Relaxed structures from a DFT study of gaseous MgCp; name: (cyclopentadienyl)magnesium

They can include metastable forms and fragments. An ion may have rearranged or come apart. Learned potentials proposed many of the starting structures.

The neutral form of MgCp (5 C, 5 H and 1 Mg atoms, doublet), relaxed in ωB97X-D3(BJ):
11
pbc="F F F"
Mg -0.315 -1.749 0.463
C -1.131 0.427 0.148
C -0.093 0.494 1.109
C 1.115 0.109 0.477
C 0.823 -0.196 -0.875
C -0.564 0 -1.079
H -2.169 0.676 0.315
H -0.2 0.803 2.139
H 2.091 0.074 0.94
H 1.538 -0.506 -1.625
H -1.095 -0.133 -2.011

The cation of MgCp (5 C, 5 H and 1 Mg atoms, charge +1, singlet), relaxed in ωB97X-D3(BJ):
11
pbc="F F F"
Mg -0.308 -1.606 0.479
C 0.774 -0.265 -0.907
C -0.627 -0.039 -1.048
C -1.126 0.429 0.203
C -0.033 0.492 1.118
C 1.141 0.063 0.431
H 1.45 -0.574 -1.693
H -1.198 -0.145 -1.96
H -2.142 0.739 0.406
H -0.076 0.86 2.134
H 2.143 0.046 0.837

The anion of MgCp (5 C, 5 H and 1 Mg atoms, charge -1, singlet), relaxed in ωB97X-D3(BJ):
11
pbc="F F F"
Mg -0.409 -2.249 0.612
C -1.119 0.484 0.128
C -0.084 0.559 1.089
C 1.125 0.174 0.46
C 0.835 -0.139 -0.889
C -0.552 0.051 -1.095
H -2.164 0.714 0.298
H -0.196 0.856 2.124
H 2.1 0.126 0.93
H 1.55 -0.469 -1.634
H -1.086 -0.108 -2.024
